Relaxed structures from a DFT study of an O vacancy near the interface of amorphous SiO2 on amorphous InGaZnO4

They can include metastable forms and reference structures, such as a clean host or a free molecule. Learned potentials proposed many of the starting structures, and made any amorphous part.

A periodic cell (Ga20In20O149Si35Zn20), relaxed in r2SCAN:
244
Lattice="11 0 0 0 11 0 0 0 26.3236" pbc="T T T"
Si 9.293 10.123 0.096
O 4.717 10.328 0.093
O 7.598 10.02 0.181
O 9.739 0.599 0.419
O 6.699 1.938 0.429
O 1.563 7.508 0.538
Zn 8.831 2.195 0.65
O 4.621 3.796 0.589
Zn 0.467 5.817 0.576
Ga 6.247 0.202 0.728
O 2.152 2.514 0.763
O 2.047 10.441 0.824
In 5.409 5.838 0.952
O 9.569 6.062 1.009
O 6.692 7.481 1.158
O 9.989 9.082 1.151
Ga 0.927 8.783 1.902
Zn 2.986 3.907 2.006
In 8.685 7.604 1.956
In 1.767 1.01 2.22
O 9.024 3.345 2.178
O 1.083 4.798 2.195
O 6.027 10.865 2.503
O 4.316 5.468 2.706
Zn 4.594 9.45 2.727
Ga 10.693 3.691 2.853
O 2.728 8.514 2.851
O 10.902 7.563 3.095
O 5.98 2.938 3.197
O 0.692 10.223 3.188
O 3.467 0.013 3.325
O 0.344 2.037 3.287
O 3.097 2.617 3.51
Zn 7.85 2.63 3.491
Zn 3.67 7.053 3.745
O 8.165 8.662 3.682
Ga 5.576 4.613 3.826
Zn 7.447 10.42 3.797
O 7.044 5.726 3.945
Zn 0.762 6.017 3.917
In 4.986 1.294 3.992
Ga 2.217 9.92 4.169
O 8.524 0.988 4.293
O 5.145 8.284 4.273
O 10.399 4.623 4.484
In 10.014 8.509 4.764
O 2.398 6.227 4.946
Zn 6.883 7.515 4.887
In 10.594 1.175 5.103
Ga 2.581 2.291 5.249
O 6.165 10.945 5.263
In 8.475 5.036 5.365
O 1.744 0.641 5.464
O 4.784 4.684 5.49
O 7.321 3.254 5.599
O 2.665 9.136 5.735
O 8.694 7.072 5.837
O 10.19 10.223 5.862
O 4.277 1.934 5.957
Zn 5.005 9.365 5.964
O 0.221 7.325 6.075
In 7.72 1.19 6.283
Ga 3.154 5.08 6.269
Zn 10.836 3.523 6.376
O 1.934 3.638 6.39
Ga 1.946 7.642 6.523
Ga 5.67 3.603 6.758
O 6.24 8.003 6.926
O 9.547 4.849 7.263
In 2.015 10.622 7.329
O 3.051 6.484 7.441
Ga 9.993 6.803 7.396
O 6.168 1.917 7.596
O 4.266 10.191 7.58
Ga 4.568 1.004 7.719
O 6.672 4.964 7.687
Zn 9.907 10.115 7.779
O 7.865 10.723 7.845
O 4.124 4.011 7.981
Ga 7.466 8.873 7.975
O 8.697 2.224 8.232
O 1.639 8.756 8.227
O 2.823 1.349 8.329
Zn 5.601 6.573 8.255
O 9.221 8.31 8.252
O 0.299 0.184 8.537
Ga 2.513 3.156 8.497
Ga 8.062 3.991 8.525
O 0.349 6.358 8.711
O 0.672 3.38 8.835
Zn 10.415 1.828 9.099
Ga 7.066 1.222 9.23
In 2.304 7.052 9.406
O 4.433 7.581 9.466
O 5.181 0.654 9.648
Ga 10.811 4.867 9.564
O 6.851 8.883 9.717
O 6.852 3.105 9.844
In 4.811 9.572 9.753
Zn 5.097 4.002 9.901
O 8.976 4.9 9.88
Zn 0.978 9.657 9.986
O 3.314 3.101 10.309
O 6.157 5.772 10.522
O 3.279 5.705 10.671
O 2.919 10.115 10.728
O 7.803 0.54 10.787
In 3.241 1.134 10.907
O 10.361 10.222 10.874
In 8.428 9.443 10.953
O 1.397 8.035 11.134
O 9.857 2.342 11.18
Ga 7.902 5.726 11.197
O 0.5 4.981 11.285
Ga 4.731 6.661 11.323
Zn 2.346 4.27 11.518
In 7.773 2.481 11.719
O 8.891 7.219 11.65
Ga 10.657 0.769 11.865
O 1.33 1.535 11.893
O 4.777 8.427 12.04
O 5.74 2.433 12.288
In 0.223 6.855 12.387
Zn 10.495 3.79 12.46
O 7.745 4.468 12.545
In 2.727 8.914 12.721
O 7.609 9.386 12.881
O 3.624 1.066 13.018
O 4.59 5.625 13.081
O 2.225 6.831 13.415
O 9.942 10.981 13.417
Si 5.133 1.473 13.491
O 2.437 4.135 13.456
Ga 5.774 9.115 13.521
O 5.94 0.061 13.602
O 10.264 5.434 13.615
Zn 8.516 7.773 13.566
Zn 7.913 0.111 13.747
O 10.407 8.316 13.682
In 6.03 4.137 13.833
O 1.371 10.103 13.762
In 1.93 2.022 13.925
O 8.236 2.012 13.918
Si 3.14 5.569 13.902
O 10.837 2.612 13.965
Si 10.843 9.804 14.15
O 6.619 7.65 14.399
O 4.096 9.173 14.5
O 5.148 2.47 14.735
Si 9.489 2.47 14.872
Si 9.776 5.373 15.153
O 8.656 6.558 15.377
O 9.117 3.934 15.466
O 6.386 5.183 15.509
O 3.427 5.607 15.493
Si 6.998 6.628 15.613
O 10.349 9.928 15.706
O 2.096 1.965 15.91
O 9.779 1.475 16.109
O 0.035 5.613 16.12
Si 4.069 9.656 16.065
O 5.382 10.581 16.249
O 7.894 10.763 16.436
O 2.746 10.469 16.486
Si 9.508 10.962 16.617
Si 3.586 5.079 17.017
O 6.664 7.295 17.043
Si 2.461 0.965 17.093
O 4.39 3.702 17.052
O 4.261 8.427 17.083
Si 6.508 0.164 17.228
O 6.307 1.759 17.405
O 2.086 4.909 17.633
Si 0.569 5.467 17.627
Si 4.947 2.492 17.936
Si 5.276 7.448 17.872
O 3.771 1.381 17.974
O 4.443 6.075 17.975
O 1.249 0.91 18.163
O 9.908 10.748 18.156
O 0.541 6.963 18.259
O 10.581 4.516 18.495
O 6.464 10.49 18.701
Si 10.915 0.691 19.017
O 10.073 2.048 19.271
O 5.753 8.038 19.314
O 5.313 3.055 19.419
O 2.572 8.061 19.579
Si 1.117 7.356 19.703
Si 10.333 3.551 19.77
Si 5.851 9.573 19.879
O 4.312 9.922 20.27
O 0.284 0.017 20.427
O 3.105 4.029 20.444
O 0.135 8.389 20.467
O 1.284 6.012 20.574
O 0.645 3.491 20.703
Si 4.684 3.834 20.672
O 9.099 4.078 20.7
Si 3.309 8.789 20.832
O 5.279 5.334 20.87
Si 1.751 4.571 21.109
O 6.674 9.768 21.247
Si 0.592 9.708 21.307
O 4.037 7.632 21.719
O 2.163 9.547 21.684
O 4.93 2.994 22.03
Si 5.01 6.388 22.07
Si 8.803 3.959 22.289
O 6.463 6.963 22.433
O 7.509 3.038 22.552
O 1.904 4.725 22.705
O 10.811 9.816 22.695
O 8.883 8.048 22.839
Si 6.729 10.364 22.773
O 6.046 0.829 22.883
Si 6.077 2.429 23.012
O 10.133 3.414 23.027
O 8.531 5.417 22.999
O 8.316 10.618 23.047
Si 7.845 6.883 23.222
O 4.361 5.553 23.329
Si 9.413 9.491 23.391
Si 2.91 5.064 23.91
O 6.091 9.368 23.853
O 5.738 2.889 24.533
Si 10.547 3.454 24.599
O 2.371 6.358 24.743
O 2.948 3.705 24.809
O 7.582 6.929 24.832
O 0.714 2.369 24.858
O 9.658 9.469 24.978
O 2.824 9.103 25.092
O 2.959 0.935 25.15
O 10.893 4.952 25.172
O 9.115 3.199 25.358
Si 2.224 2.384 25.465
In 8.697 5.293 25.674
Si 2.76 7.592 25.725
In 6.211 8.467 25.66
Si 3.12 10.491 25.924
Si 5.918 3.245 26.103
O 4.319 7.31 26.199
O 6.852 4.582 26.309

A periodic cell (Ga20In20O149Si35Zn20, charge +1, net moment 1 μB), relaxed in r2SCAN:
244
Lattice="11 0 0 0 11 0 0 0 26.3236" pbc="T T T"
Si 9.279 10.141 0.116
O 4.702 10.323 0.132
O 7.59 10.011 0.174
O 6.703 1.942 0.419
O 1.504 7.502 0.469
O 9.703 0.593 0.557
O 4.623 3.792 0.567
Zn 0.432 5.799 0.57
Ga 6.258 0.209 0.733
Zn 8.815 2.22 0.657
O 2.156 2.562 0.728
O 2.028 10.452 0.817
In 5.376 5.839 0.901
O 9.53 6.083 0.992
O 6.582 7.538 1.169
O 9.965 9.063 1.158
Ga 0.839 8.751 1.805
In 8.575 7.596 1.92
Zn 3.01 3.921 1.977
In 1.9 1.059 2.183
O 9.019 3.354 2.207
O 1.063 4.798 2.21
O 6.049 10.889 2.518
Zn 4.673 9.433 2.643
O 4.31 5.446 2.681
O 2.753 8.435 2.708
Ga 10.678 3.694 2.882
O 10.95 7.569 3.111
O 0.38 2.038 3.24
O 5.959 2.915 3.193
O 0.72 10.236 3.175
O 3.084 2.559 3.446
O 3.462 10.956 3.355
Zn 7.827 2.663 3.514
Zn 3.719 7.027 3.713
O 8.137 8.659 3.663
Ga 5.591 4.605 3.8
Zn 7.438 10.427 3.846
O 7.033 5.761 3.91
Zn 0.841 6.005 3.865
In 4.96 1.287 4.03
Ga 2.294 9.69 4.002
O 8.566 1.032 4.331
O 5.095 8.342 4.292
In 10.61 0.565 4.486
O 10.39 4.591 4.545
In 9.936 8.328 4.8
O 2.42 6.326 4.947
Zn 6.828 7.533 4.889
Ga 2.434 2.305 5.175
O 6.203 10.989 5.3
In 8.431 5.06 5.374
O 4.798 4.67 5.458
O 7.306 3.281 5.575
O 1.339 0.912 5.652
O 2.441 9.248 5.719
O 9.984 10.11 5.842
O 4.07 1.792 5.925
O 8.592 7.082 5.889
Zn 5.029 9.42 5.988
O 1.847 3.782 6.118
O 0.179 7.23 6.138
In 7.734 1.259 6.336
Ga 3.174 5.112 6.271
Zn 0.061 4.166 6.497
Ga 1.9 7.689 6.534
Ga 5.652 3.658 6.808
O 6.203 8.036 6.951
O 9.527 4.98 7.286
In 1.928 10.706 7.316
O 3.021 6.543 7.434
Ga 9.944 6.879 7.504
O 6.085 1.958 7.585
O 4.184 10.193 7.562
Ga 4.501 1.007 7.676
O 6.684 4.956 7.726
O 3.981 4.073 7.797
Zn 9.853 10.183 7.794
O 8.931 2.361 7.89
O 7.782 10.797 7.943
Ga 7.41 8.905 8.025
Zn 5.563 6.522 8.221
O 1.618 8.791 8.234
O 9.175 8.385 8.299
O 2.806 1.382 8.441
O 0.248 0.221 8.541
Ga 8.096 3.942 8.503
Ga 2.611 3.213 8.655
O 0.749 3.489 8.775
O 0.307 6.415 8.795
Zn 10.452 1.905 9.057
Ga 6.949 1.037 9.312
In 2.303 7.06 9.414
O 4.472 7.491 9.488
Ga 10.819 4.895 9.626
O 5.135 0.594 9.653
O 7.029 2.919 9.809
O 6.822 8.884 9.767
In 4.768 9.502 9.775
O 8.975 4.868 9.882
Zn 0.954 9.599 9.985
O 3.444 3.114 10.393
Zn 5.343 3.703 10.506
O 6.138 5.578 10.677
O 2.91 10.06 10.738
O 7.802 0.449 10.844
O 3.18 5.751 10.76
In 3.174 1.087 10.864
O 10.356 10.166 10.867
In 8.432 9.364 11.019
O 9.904 2.304 11.108
Ga 7.923 5.667 11.237
O 1.399 8.019 11.169
O 0.494 4.939 11.335
Ga 4.718 6.593 11.344
Zn 2.353 4.256 11.575
O 8.844 7.192 11.677
Ga 10.671 0.72 11.824
In 7.875 2.36 11.76
O 1.327 1.526 11.868
O 4.792 8.376 12.041
O 5.761 2.476 12.178
Zn 10.438 3.789 12.48
In 0.3 6.824 12.454
O 7.851 4.366 12.562
In 2.744 8.89 12.737
O 3.63 1.125 12.961
O 7.637 9.356 12.973
O 4.615 5.553 13.109
Si 5.149 1.492 13.401
O 9.951 10.977 13.399
O 5.944 0.078 13.486
O 2.433 4.115 13.503
O 2.267 6.812 13.461
Ga 5.79 9.083 13.516
O 10.258 5.446 13.638
Zn 8.546 7.732 13.614
O 10.435 8.315 13.678
O 1.39 10.12 13.75
Zn 7.906 0.066 13.868
In 1.92 1.993 13.92
O 10.829 2.604 13.95
In 6.136 4.153 13.889
Si 3.169 5.534 13.941
O 8.238 1.978 13.954
Si 10.861 9.81 14.138
O 6.601 7.596 14.416
O 4.118 9.179 14.488
O 5.233 2.469 14.657
Si 9.503 2.463 14.887
Si 9.793 5.372 15.182
O 8.677 6.564 15.409
O 9.126 3.93 15.471
O 3.463 5.605 15.523
O 6.437 5.163 15.584
Si 7.016 6.626 15.655
O 10.369 9.933 15.695
O 2.127 1.949 15.898
O 9.816 1.478 16.121
O 0.066 5.603 16.124
Si 4.094 9.653 16.059
O 5.413 10.58 16.208
O 7.915 10.778 16.388
O 2.771 10.46 16.487
Si 9.534 10.963 16.615
O 4.406 3.688 17.05
Si 3.607 5.071 17.045
Si 2.477 0.955 17.093
O 6.691 7.305 17.077
O 4.294 8.425 17.076
Si 6.526 0.162 17.205
O 6.319 1.754 17.392
Si 0.591 5.475 17.638
O 2.104 4.906 17.652
Si 4.963 2.483 17.942
Si 5.292 7.449 17.89
O 3.786 1.372 17.977
O 4.466 6.07 17.995
O 1.251 0.906 18.147
O 0.566 6.978 18.248
O 9.907 10.751 18.158
O 10.585 4.534 18.493
O 6.486 10.473 18.669
Si 10.92 0.701 19.013
O 10.076 2.06 19.261
O 5.758 8.043 19.332
O 5.339 3.054 19.419
O 2.591 8.085 19.573
Si 1.138 7.374 19.695
Si 10.338 3.563 19.764
Si 5.87 9.584 19.872
O 4.334 9.946 20.267
O 0.29 0.031 20.424
O 3.122 4.037 20.402
O 0.153 8.4 20.466
O 1.306 6.022 20.553
O 0.657 3.496 20.685
Si 4.697 3.848 20.656
O 9.112 4.105 20.7
Si 3.326 8.814 20.826
O 5.289 5.349 20.859
Si 1.769 4.575 21.074
O 6.705 9.789 21.232
Si 0.606 9.723 21.302
O 4.053 7.655 21.714
O 2.178 9.57 21.678
O 4.926 3.019 22.024
Si 5.024 6.408 22.054
Si 8.808 3.982 22.285
O 6.482 6.98 22.419
O 7.509 3.07 22.541
O 1.927 4.715 22.669
O 10.821 9.834 22.691
Si 6.735 10.386 22.757
O 6.055 0.851 22.853
O 8.898 8.068 22.887
Si 6.081 2.448 22.992
O 10.134 3.425 23.022
O 8.541 5.433 23.032
O 8.317 10.634 23.063
Si 7.848 6.905 23.235
O 4.378 5.576 23.32
Si 9.43 9.524 23.404
O 6.068 9.4 23.832
Si 2.921 5.077 23.872
O 5.745 2.894 24.52
Si 10.55 3.445 24.591
O 2.345 6.372 24.681
O 0.725 2.364 24.835
O 2.959 3.723 24.782
O 7.556 6.948 24.845
O 9.699 9.55 24.992
O 2.807 9.12 25.078
O 2.976 0.946 25.156
O 10.889 4.941 25.176
Si 2.238 2.403 25.432
O 9.122 3.181 25.355
In 8.694 5.289 25.635
In 6.16 8.483 25.625
Si 2.725 7.593 25.674
Si 3.112 10.496 25.918
Si 5.925 3.247 26.085
O 4.277 7.303 26.157
O 6.856 4.586 26.303

A periodic cell (Ga20In20O149Si35Zn20, charge +2), relaxed in r2SCAN:
244
Lattice="11 0 0 0 11 0 0 0 26.3236" pbc="T T T"
Si 9.298 10.124 0.144
O 7.61 9.966 0.186
O 4.705 10.276 0.161
O 6.701 1.914 0.413
O 4.638 3.787 0.54
O 1.535 7.46 0.479
O 9.686 0.568 0.647
Zn 0.435 5.772 0.589
Ga 6.283 0.176 0.705
Zn 8.82 2.214 0.674
O 2.186 2.521 0.675
O 2.022 10.394 0.773
In 5.421 5.81 0.899
O 9.525 6.059 0.997
O 6.583 7.534 1.208
O 9.991 9.032 1.173
Ga 0.876 8.716 1.786
Zn 3.027 3.899 1.898
In 8.582 7.593 1.907
In 1.903 1.017 2.112
O 1.074 4.758 2.226
O 9.009 3.316 2.258
O 6.087 10.858 2.496
Zn 4.694 9.4 2.568
O 4.361 5.413 2.681
O 2.83 8.413 2.695
Ga 10.685 3.66 2.896
O 0.365 1.976 3.136
O 0.031 7.504 3.098
O 0.779 10.185 3.137
O 6.014 2.902 3.18
O 3.468 10.941 3.288
O 3.096 2.55 3.351
Zn 7.856 2.559 3.554
Zn 3.79 7.007 3.689
O 8.215 8.646 3.692
Ga 5.609 4.568 3.82
In 4.965 1.268 3.899
Zn 0.899 5.938 3.904
Zn 7.393 10.358 3.902
O 7.071 5.689 3.959
Ga 2.348 9.659 3.99
O 5.181 8.319 4.247
In 10.632 0.508 4.399
O 8.595 0.94 4.426
O 10.428 4.493 4.596
In 10.027 8.23 4.782
O 2.484 6.37 4.938
Zn 6.877 7.457 4.911
Ga 2.455 2.368 5.075
O 6.116 0.019 5.256
In 8.474 4.978 5.393
O 4.79 4.656 5.475
O 1.326 1.017 5.554
O 7.252 3.216 5.633
O 2.567 9.291 5.734
O 4.132 1.89 5.782
O 10.544 9.951 5.805
O 8.663 7.025 5.862
Zn 5.042 9.314 5.96
O 1.914 3.814 6.068
O 0.246 7.129 6.157
Ga 3.188 5.156 6.266
In 7.646 1.222 6.403
Ga 1.933 7.733 6.559
Zn 0.116 4.05 6.669
Ga 5.629 3.627 6.81
O 6.205 7.871 6.912
In 1.587 10.724 7.2
Ga 4.389 0.904 7.347
O 9.49 4.908 7.307
O 8.008 10.473 7.403
O 3.009 6.528 7.458
Ga 9.986 6.782 7.514
O 4.483 10.126 7.607
O 5.954 1.847 7.692
O 6.64 4.942 7.725
Zn 9.863 9.937 7.65
O 4.017 3.984 7.917
Ga 7.409 8.82 7.92
O 8.7 2.315 8.007
O 2.752 1.249 8.154
O 1.597 8.822 8.2
O 9.15 8.212 8.35
Zn 5.655 6.602 8.388
Ga 8.036 3.972 8.541
O 0.032 0.141 8.569
Ga 2.507 3.032 8.558
O 0.722 3.5 8.573
O 0.31 6.328 8.823
Zn 9.667 1.296 9.385
In 2.276 7.004 9.425
Ga 6.481 1.415 9.502
O 4.356 7.588 9.516
Ga 10.831 4.762 9.614
O 6.789 9.004 9.646
In 4.689 9.573 9.747
O 6.711 3.223 9.893
Zn 4.929 4.175 9.886
O 8.986 4.775 9.941
O 4.959 0.595 10.026
Zn 0.914 9.642 10.012
O 3.232 2.987 10.304
O 7.92 0.682 10.373
O 6.229 5.956 10.458
O 3.446 5.555 10.587
O 2.773 10.076 10.801
In 8.393 9.461 10.883
O 10.324 10.284 10.959
In 3.163 1.074 11.098
O 1.358 7.958 11.112
Ga 7.929 5.751 11.193
O 9.839 2.281 11.303
O 0.555 4.904 11.302
Ga 4.758 6.695 11.354
Zn 2.402 4.24 11.545
O 8.931 7.237 11.629
In 7.808 2.532 11.796
Ga 10.695 0.752 12.065
O 1.321 1.588 12.056
O 4.753 8.453 12.057
O 5.8 2.312 12.28
In 0.174 6.833 12.389
Zn 10.615 3.737 12.534
O 7.661 4.519 12.542
In 2.697 8.887 12.759
O 7.583 9.463 12.792
O 4.6 5.656 13.074
O 3.641 1.062 13.155
O 2.219 6.813 13.391
Si 5.175 1.466 13.547
O 2.476 4.136 13.475
Zn 8.5 7.851 13.527
Ga 5.755 9.143 13.536
O 9.911 10.942 13.55
O 10.243 5.403 13.608
O 5.964 0.057 13.739
O 10.395 8.287 13.738
O 1.341 10.078 13.781
Zn 7.918 0.082 13.946
In 6.04 4.194 13.889
Si 3.155 5.585 13.918
O 8.255 2.021 13.951
In 1.979 2.071 14.075
O 10.858 2.589 14.052
Si 10.839 9.759 14.247
O 6.673 7.715 14.385
O 4.079 9.166 14.524
O 5.186 2.53 14.736
Si 9.49 2.48 14.938
Si 9.778 5.39 15.166
O 8.671 6.581 15.387
O 9.113 3.954 15.498
O 6.372 5.269 15.537
O 3.457 5.618 15.497
Si 7.025 6.697 15.627
O 10.383 9.9 15.807
O 2.087 2.023 16.045
O 0.06 5.633 16.099
Si 4.05 9.653 16.095
O 9.772 1.471 16.161
O 5.38 10.55 16.292
O 7.899 10.758 16.399
O 2.746 10.505 16.498
Si 9.514 10.957 16.674
Si 3.612 5.084 17.03
O 6.665 7.395 17.031
O 4.39 3.689 17.054
O 4.216 8.416 17.107
Si 6.518 0.152 17.24
Si 2.464 0.97 17.183
O 6.309 1.748 17.39
O 2.106 4.946 17.629
Si 0.589 5.508 17.617
Si 5.278 7.471 17.88
O 3.788 1.381 18.042
Si 4.964 2.494 17.953
O 4.497 6.066 17.974
O 1.246 0.867 18.238
O 0.571 7.007 18.238
O 9.863 10.775 18.223
O 10.591 4.56 18.477
O 6.523 10.491 18.715
Si 10.888 0.716 19.075
O 10.065 2.095 19.277
O 5.761 8.05 19.323
O 5.372 3.085 19.411
O 2.607 8.096 19.579
Si 1.148 7.394 19.687
Si 10.349 3.601 19.757
Si 5.889 9.58 19.891
O 4.357 9.953 20.287
O 3.145 4.062 20.391
O 0.23 0.059 20.499
O 1.312 6.039 20.544
O 0.166 8.423 20.459
Si 4.72 3.869 20.648
O 0.676 3.515 20.666
O 9.141 4.16 20.712
Si 3.337 8.827 20.834
O 5.313 5.368 20.862
Si 1.786 4.594 21.056
Si 0.609 9.732 21.322
O 6.723 9.752 21.259
O 4.062 7.665 21.729
O 2.188 9.594 21.675
O 4.946 3.028 22.014
Si 5.036 6.418 22.059
Si 8.828 3.989 22.287
O 6.492 6.986 22.449
O 7.532 3.068 22.521
O 1.94 4.723 22.655
O 10.852 9.795 22.73
O 6.08 0.85 22.836
Si 6.753 10.38 22.768
O 8.914 8.054 22.94
Si 6.104 2.446 22.968
O 10.149 3.422 23.027
O 8.547 5.419 23.086
O 8.335 10.62 23.087
O 4.396 5.571 23.32
Si 7.853 6.898 23.265
Si 9.452 9.516 23.432
Si 2.948 5.037 23.855
O 6.071 9.424 23.866
O 5.779 2.889 24.504
Si 10.568 3.406 24.591
O 2.994 3.654 24.724
O 2.371 6.295 24.722
O 0.74 2.315 24.808
O 7.552 6.93 24.878
O 9.736 9.568 25.02
O 2.997 0.884 25.125
O 2.842 9.055 25.062
O 10.907 4.895 25.204
Si 2.262 2.349 25.379
O 9.143 3.138 25.364
In 8.719 5.259 25.616
In 6.167 8.454 25.626
Si 2.755 7.538 25.679
Si 3.126 10.439 25.89
Si 5.944 3.227 26.068
O 4.308 7.268 26.172
O 6.892 4.551 26.32

A periodic cell (Ga20In20O149Si35Zn20, charge +2), relaxed in r2SCAN:
244
Lattice="11 0 0 0 11 0 0 0 26.3236" pbc="T T T"
O 6.857 4.59 -0.002
Si 9.273 10.162 0.125
O 7.583 10.01 0.188
O 4.683 10.319 0.175
O 6.691 1.947 0.434
O 1.501 7.507 0.481
O 9.68 0.604 0.615
O 4.62 3.802 0.577
Zn 0.416 5.812 0.577
Ga 6.254 0.213 0.739
Zn 8.802 2.239 0.664
O 2.154 2.563 0.74
O 2.001 10.443 0.828
In 5.371 5.846 0.893
O 9.509 6.099 0.996
O 6.549 7.563 1.186
O 9.963 9.073 1.158
Ga 0.836 8.779 1.781
In 8.546 7.625 1.887
Zn 3.016 3.923 1.972
In 1.896 1.065 2.188
O 9.02 3.359 2.227
O 1.059 4.802 2.216
O 6.054 10.896 2.53
Zn 4.677 9.438 2.62
O 4.325 5.454 2.687
O 2.805 8.444 2.699
Ga 10.68 3.7 2.893
O 10.991 7.589 3.111
O 5.963 2.912 3.21
O 0.73 10.242 3.18
O 0.383 2.045 3.257
O 3.084 2.57 3.45
O 3.46 10.968 3.355
Zn 7.832 2.666 3.527
O 8.151 8.675 3.65
Zn 3.746 7.037 3.72
Ga 5.596 4.607 3.804
O 7.035 5.763 3.919
Zn 0.865 6.015 3.854
Zn 7.441 10.435 3.855
In 4.954 1.289 4.034
Ga 2.309 9.681 3.989
O 5.117 8.36 4.305
O 8.579 1.041 4.358
In 10.621 0.564 4.49
O 10.393 4.602 4.552
In 9.949 8.327 4.78
O 2.436 6.341 4.943
Zn 6.839 7.542 4.891
Ga 2.432 2.318 5.177
O 6.214 0.007 5.306
In 8.438 5.069 5.373
O 4.802 4.679 5.462
O 7.316 3.293 5.575
O 1.328 0.938 5.668
O 2.416 9.261 5.713
O 9.987 10.104 5.83
O 4.066 1.798 5.924
O 8.596 7.092 5.867
Zn 5.042 9.425 6
O 1.849 3.803 6.107
O 0.179 7.232 6.128
In 7.728 1.279 6.345
Ga 3.178 5.129 6.272
Zn 0.076 4.202 6.511
Ga 1.893 7.704 6.537
Ga 5.648 3.675 6.817
O 6.219 8.05 6.969
O 9.528 4.997 7.279
In 1.935 10.72 7.316
O 2.997 6.552 7.437
Ga 9.948 6.89 7.497
O 4.176 10.206 7.546
O 6.081 1.977 7.583
Ga 4.503 1.014 7.679
O 6.694 4.965 7.726
O 3.978 4.086 7.795
Zn 9.871 10.182 7.788
O 8.941 2.378 7.877
O 7.788 10.817 7.941
Ga 7.416 8.928 8.039
O 1.606 8.809 8.232
Zn 5.607 6.53 8.272
O 9.18 8.398 8.276
O 2.808 1.395 8.44
O 0.245 0.245 8.521
Ga 8.099 3.946 8.509
Ga 2.613 3.226 8.659
O 0.75 3.509 8.768
O 0.306 6.428 8.787
Zn 10.45 1.917 9.069
Ga 6.95 1.045 9.32
In 2.306 7.079 9.414
O 4.475 7.509 9.483
O 5.139 0.594 9.641
Ga 10.822 4.914 9.629
O 7.037 2.924 9.807
O 6.838 8.902 9.78
In 4.782 9.508 9.819
O 8.976 4.888 9.874
Zn 0.953 9.609 9.995
O 3.447 3.124 10.39
Zn 5.351 3.71 10.524
O 6.136 5.597 10.65
O 3.183 5.759 10.748
O 2.91 10.075 10.735
O 7.799 0.456 10.847
In 3.166 1.101 10.867
O 10.353 10.194 10.85
O 9.9 2.318 11.094
In 8.434 9.387 11.062
Ga 7.92 5.682 11.235
O 1.404 8.031 11.169
O 0.497 4.955 11.334
Ga 4.715 6.598 11.355
Zn 2.358 4.269 11.576
O 8.824 7.213 11.676
Ga 10.67 0.739 11.83
In 7.875 2.358 11.775
O 1.324 1.549 11.859
O 4.795 8.392 12.033
O 5.758 2.479 12.166
Zn 10.435 3.809 12.479
In 0.316 6.835 12.468
O 7.842 4.375 12.55
In 2.745 8.908 12.75
O 3.624 1.137 12.956
O 7.643 9.373 13.011
O 4.62 5.555 13.098
Si 5.144 1.501 13.395
O 9.937 10.989 13.389
O 5.937 0.087 13.478
O 2.431 4.128 13.5
O 2.281 6.824 13.455
Ga 5.79 9.091 13.528
O 10.254 5.465 13.636
Zn 8.546 7.735 13.626
O 10.436 8.332 13.664
O 1.381 10.146 13.733
In 1.917 2.006 13.924
O 10.821 2.611 13.934
In 6.146 4.159 13.905
Si 3.177 5.541 13.942
Zn 7.885 0.075 13.95
O 8.23 1.992 13.955
Si 10.853 9.829 14.13
O 6.583 7.584 14.402
O 4.113 9.189 14.486
O 5.23 2.478 14.648
Si 9.501 2.479 14.883
Si 9.791 5.391 15.185
O 8.67 6.582 15.404
O 9.123 3.947 15.461
O 3.474 5.613 15.519
O 6.442 5.167 15.597
Si 7.007 6.637 15.657
O 10.363 9.948 15.686
O 2.119 1.97 15.898
O 9.82 1.494 16.113
O 0.06 5.622 16.127
Si 4.086 9.666 16.062
O 5.414 10.584 16.201
O 7.91 10.803 16.361
O 2.765 10.481 16.474
Si 9.533 10.98 16.611
O 4.405 3.697 17.049
Si 3.606 5.08 17.047
Si 2.467 0.972 17.093
O 6.678 7.329 17.068
O 4.28 8.44 17.079
Si 6.521 0.172 17.203
O 6.31 1.762 17.392
O 2.101 4.916 17.644
Si 0.588 5.489 17.643
Si 4.956 2.494 17.948
Si 5.282 7.464 17.892
O 3.777 1.384 17.978
O 4.464 6.082 17.993
O 1.236 0.917 18.14
O 9.891 10.77 18.154
O 0.569 6.99 18.255
O 10.582 4.548 18.497
O 6.492 10.476 18.663
Si 10.908 0.717 19.014
O 10.065 2.077 19.264
O 5.753 8.054 19.333
O 5.334 3.066 19.423
O 2.592 8.093 19.583
Si 1.138 7.384 19.704
Si 10.332 3.579 19.769
Si 5.868 9.596 19.871
O 4.333 9.961 20.265
O 0.281 0.043 20.42
O 3.115 4.046 20.405
O 0.152 8.411 20.473
O 1.302 6.031 20.564
O 0.65 3.505 20.691
Si 4.691 3.864 20.659
O 9.111 4.127 20.714
Si 3.325 8.832 20.832
O 5.278 5.367 20.865
Si 1.763 4.582 21.079
O 6.7 9.8 21.235
Si 0.602 9.738 21.302
O 4.053 7.678 21.728
O 2.175 9.591 21.68
O 4.922 3.041 22.033
Si 5.017 6.424 22.062
Si 8.807 3.998 22.297
O 6.478 6.989 22.435
O 7.507 3.089 22.555
O 1.922 4.714 22.677
O 10.816 9.851 22.692
Si 6.725 10.403 22.758
O 6.048 0.868 22.854
O 8.895 8.083 22.917
Si 6.077 2.464 22.994
O 10.132 3.438 23.035
O 8.54 5.444 23.067
O 8.306 10.648 23.071
O 4.37 5.592 23.331
Si 7.841 6.92 23.251
Si 9.427 9.547 23.409
O 6.05 9.426 23.841
Si 2.917 5.077 23.876
O 5.742 2.903 24.529
Si 10.546 3.447 24.602
O 2.333 6.363 24.698
O 2.956 3.723 24.791
O 0.717 2.364 24.855
O 7.54 6.962 24.864
O 9.705 9.597 25
O 2.8 9.12 25.09
O 2.969 0.943 25.18
O 10.88 4.942 25.197
Si 2.233 2.405 25.44
O 9.114 3.184 25.364
In 8.688 5.295 25.624
In 6.142 8.491 25.618
Si 2.718 7.591 25.678
Si 3.098 10.491 25.933
Si 5.92 3.253 26.091
O 4.272 7.305 26.158
